Relaxed surfaces of Sr2La2O5 (R-3m)

Miller indices refer to the conventional cell with roughly a = 3.8 Å, c = 34.9 Å. A slab's termination, or an adsorbate's site, needn't be the most stable one. Unless it was free, the lattice is the bulk crystal's, which may come from another functional.

A (10-17) slab with H2O added as an adsorbate (2 H, 12 La, 31 O and 12 Sr atoms), relaxed in r2SCAN with the first 18 atoms held:
57
Lattice="7.6538 0 0 -1.9134 14.3499 0 0 0 23.1255" pbc="T T F"
O -0.005 5.804 6.51
O 3.821 5.8 6.506
La 1.91 6.989 7.094
La 5.737 6.988 7.093
O -0.014 9.109 7.457
O 3.811 9.104 7.456
Sr 1.905 10.817 7.556
Sr 5.73 10.817 7.555
Sr 3.814 0.056 7.806
Sr 7.641 0.057 7.806
La -0.006 3.779 7.804
La 3.821 3.781 7.796
O -0.014 12.662 7.773
O 3.811 12.658 7.773
O 1.902 1.918 7.857
O 5.736 1.922 7.857
O 1.91 4.916 8.399
O 5.735 4.918 8.398
O 1.904 7.573 9.318
O 5.729 7.581 9.321
La 0 8.807 9.937
La 3.807 8.806 9.939
O 1.901 10.725 10.083
O 5.729 10.688 10.158
Sr -0.005 12.502 10.236
Sr 3.808 12.502 10.236
O 3.815 0.007 10.306
O 7.644 0.002 10.302
Sr 1.906 1.846 10.374
Sr 5.731 1.848 10.373
O -0.008 3.638 10.499
O 3.822 3.639 10.504
La 1.906 5.54 10.7
La 5.731 5.549 10.696
O -0.008 6.774 11.304
O 3.819 6.774 11.311
O 0.038 9.425 12.272
O 3.766 9.424 12.278
O -0.005 12.441 12.735
O 3.805 12.445 12.725
O 1.904 1.69 12.844
O 5.732 1.695 12.843
La 5.73 10.538 12.81
Sr 1.905 14.304 12.822
Sr 5.729 14.273 12.804
La 1.9 10.659 12.875
Sr -0.005 3.509 13.06
Sr 3.818 3.522 13.06
O 1.904 5.217 13.15
O 5.738 5.258 13.175
La -0.022 7.31 13.533
La 3.827 7.321 13.542
O 5.736 8.514 14.095
O 1.901 8.401 14.305
H 1.837 9.526 15.181
O 1.846 10.557 15.478
H 1.149 10.689 16.122

A (10-17) slab with H2O added as an adsorbate (2 H, 12 La, 31 O and 12 Sr atoms), relaxed in r2SCAN with the first 18 atoms held:
57
Lattice="7.6538 0 0 -1.9134 14.3499 0 0 0 23.1255" pbc="T T F"
O -0.005 5.804 6.51
O 3.821 5.8 6.506
La 1.91 6.989 7.094
La 5.737 6.988 7.093
O -0.014 9.109 7.457
O 3.811 9.104 7.456
Sr 1.905 10.817 7.556
Sr 5.73 10.817 7.555
Sr 3.814 0.056 7.806
Sr 7.641 0.057 7.806
La -0.006 3.779 7.804
La 3.821 3.781 7.796
O -0.014 12.662 7.773
O 3.811 12.658 7.773
O 1.902 1.918 7.857
O 5.736 1.922 7.857
O 1.91 4.916 8.399
O 5.735 4.918 8.398
O 1.914 7.575 9.319
O 5.72 7.576 9.318
La -0.008 8.806 9.918
La 3.817 8.817 9.95
O 1.904 10.705 10.118
O 5.729 10.704 10.122
Sr -0.01 12.498 10.231
O 3.819 0.01 10.305
O 7.638 0.008 10.309
Sr 3.813 12.49 10.254
Sr 1.903 1.846 10.375
Sr 5.73 1.846 10.374
O -0.008 3.639 10.498
O 3.818 3.653 10.514
La 1.916 5.545 10.696
La 5.724 5.546 10.695
O -0.008 6.763 11.283
O 3.821 6.787 11.335
O -0.003 9.402 12.231
O 3.814 9.451 12.29
O -0.021 12.45 12.702
O 1.91 1.711 12.845
O 5.723 1.714 12.843
O 3.808 12.455 12.766
Sr 1.903 14.294 12.813
Sr 5.728 14.284 12.812
La 1.866 10.583 12.877
La 5.77 10.58 12.864
Sr -0.009 3.507 13.06
Sr 3.817 3.534 13.067
O 1.867 5.266 13.169
O 5.768 5.275 13.173
La -0.008 7.265 13.498
La 3.825 7.372 13.558
O 1.895 8.502 14.192
O 5.751 8.521 14.186
H -0.745 9.53 15.169
H 0.788 9.496 15.156
O 0.033 10.125 15.298

A (10-17) slab with H2O added as an adsorbate (2 H, 12 La, 31 O and 12 Sr atoms), relaxed in r2SCAN with the first 18 atoms held:
57
Lattice="7.6538 0 0 -1.9134 14.3499 0 0 0 23.1255" pbc="T T F"
O -0.005 5.804 6.51
O 3.821 5.8 6.506
La 1.91 6.989 7.094
La 5.737 6.988 7.093
O -0.014 9.109 7.457
O 3.811 9.104 7.456
Sr 1.905 10.817 7.556
Sr 5.73 10.817 7.555
Sr 3.814 0.056 7.806
Sr 7.641 0.057 7.806
La -0.006 3.779 7.804
La 3.821 3.781 7.796
O -0.014 12.662 7.773
O 3.811 12.658 7.773
O 1.902 1.918 7.857
O 5.736 1.922 7.857
O 1.91 4.916 8.399
O 5.735 4.918 8.398
O 1.909 7.578 9.314
O 5.733 7.578 9.311
La -0.009 8.8 9.929
La 3.826 8.806 9.924
O 1.917 10.71 10.138
O 5.747 10.72 10.109
Sr -0.005 12.504 10.244
Sr 3.83 12.504 10.246
O 3.82 0.003 10.311
O 7.645 0.003 10.311
Sr 1.903 1.859 10.381
Sr 5.728 1.859 10.38
O -0.007 3.642 10.506
O 3.815 3.64 10.507
La 1.907 5.557 10.701
La 5.735 5.552 10.704
O -0.004 6.776 11.303
O 3.82 6.79 11.313
O 0.004 9.43 12.243
O 3.871 9.44 12.232
O 1.899 1.705 12.847
O 5.728 1.702 12.847
La 1.936 10.567 12.803
La 5.768 10.592 12.84
O -0.011 12.44 12.764
O 3.819 12.445 12.763
Sr 1.907 14.298 12.815
Sr 5.732 14.307 12.815
Sr -0.024 3.545 13.076
Sr 3.813 3.542 13.07
O 5.707 5.244 13.143
O 1.886 5.295 13.176
La 3.872 7.362 13.534
La 0.085 7.332 13.554
O 1.962 8.548 14.101
O 5.754 8.61 14.216
H 6.285 8.001 15.618
O -0.847 7.329 16.171
H -0.372 7.814 16.85

A (10-17) slab with H2O added as an adsorbate (2 H, 12 La, 31 O and 12 Sr atoms), relaxed in r2SCAN with the first 18 atoms held:
57
Lattice="7.6538 0 0 -1.9134 14.3499 0 0 0 23.1255" pbc="T T F"
O -0.005 5.804 6.51
O 3.821 5.8 6.506
La 1.91 6.989 7.094
La 5.737 6.988 7.093
O -0.014 9.109 7.457
O 3.811 9.104 7.456
Sr 1.905 10.817 7.556
Sr 5.73 10.817 7.555
Sr 3.814 0.056 7.806
Sr 7.641 0.057 7.806
La -0.006 3.779 7.804
La 3.821 3.781 7.796
O -0.014 12.662 7.773
O 3.811 12.658 7.773
O 1.902 1.918 7.857
O 5.736 1.922 7.857
O 1.91 4.916 8.399
O 5.735 4.918 8.398
O 1.905 7.569 9.318
O 5.728 7.571 9.315
La -0.006 8.795 9.918
La 3.813 8.807 9.924
O 1.901 10.713 10.11
O 5.724 10.709 10.126
Sr 3.798 12.499 10.236
O 3.807 0.024 10.318
Sr 1.916 1.851 10.342
Sr 0.006 12.517 10.258
O 5.739 14.335 10.297
Sr 5.718 1.86 10.366
O 0.002 3.649 10.487
O 3.808 3.635 10.504
La 1.918 5.529 10.718
La 5.718 5.553 10.693
O -0.014 6.758 11.316
O 3.823 6.79 11.314
O -0.01 9.423 12.221
O 3.802 9.452 12.231
O 1.697 1.703 12.806
O 5.846 1.699 12.769
La 1.885 10.576 12.832
La 5.739 10.562 12.813
O -0.025 12.407 12.774
O 3.796 12.467 12.774
Sr 5.655 14.228 12.782
Sr -0.077 3.591 13.046
Sr 2.034 14.302 12.965
Sr 3.907 3.557 13.23
O 1.923 5.235 13.172
O 5.726 5.267 13.198
La -0.015 7.363 13.533
La 3.806 7.375 13.534
H 2.099 1.668 13.716
O 1.893 8.556 14.12
O 5.729 8.552 14.106
O 3.345 1.631 14.773
H 3.279 1.552 15.725

A (10-17) slab (12 La, 30 O and 12 Sr atoms), relaxed in r2SCAN with the first 18 atoms held:
54
Lattice="7.6538 0 0 -1.9134 14.3499 0 0 0 23.1255" pbc="T T F"
O -0.005 5.804 6.51
O 3.821 5.8 6.506
La 1.91 6.989 7.094
La 5.737 6.988 7.093
O -0.014 9.109 7.457
O 3.811 9.104 7.456
Sr 1.905 10.817 7.556
Sr 5.73 10.817 7.555
Sr 3.814 0.056 7.806
Sr 7.641 0.057 7.806
La -0.006 3.779 7.804
La 3.821 3.781 7.796
O -0.014 12.662 7.773
O 3.811 12.658 7.773
O 1.902 1.918 7.857
O 5.736 1.922 7.857
O 1.91 4.916 8.399
O 5.735 4.918 8.398
O 1.901 7.574 9.314
O 5.731 7.574 9.313
La -0.009 8.805 9.919
La 3.817 8.804 9.92
O 1.903 10.711 10.112
O 5.73 10.711 10.115
Sr -0.01 12.5 10.244
Sr 3.816 12.5 10.245
O 3.815 0.003 10.308
O 7.64 0.002 10.31
Sr 1.905 1.852 10.38
Sr 5.73 1.85 10.38
O -0.011 3.646 10.507
O 3.819 3.646 10.508
La 1.905 5.546 10.703
La 5.732 5.547 10.7
O -0.009 6.781 11.312
O 3.818 6.784 11.309
O -0.008 9.443 12.225
O 3.819 9.441 12.225
O 1.895 1.691 12.845
O 5.722 1.692 12.847
La 1.908 10.572 12.823
La 5.735 10.573 12.82
O -0.024 12.441 12.764
O 3.794 12.437 12.765
Sr 1.904 14.295 12.817
Sr 5.732 14.295 12.816
Sr -0.007 3.537 13.068
Sr 3.819 3.533 13.07
O 1.902 5.239 13.164
O 5.722 5.25 13.171
La -0.005 7.362 13.527
La 3.826 7.361 13.527
O 1.908 8.543 14.112
O 5.736 8.553 14.111
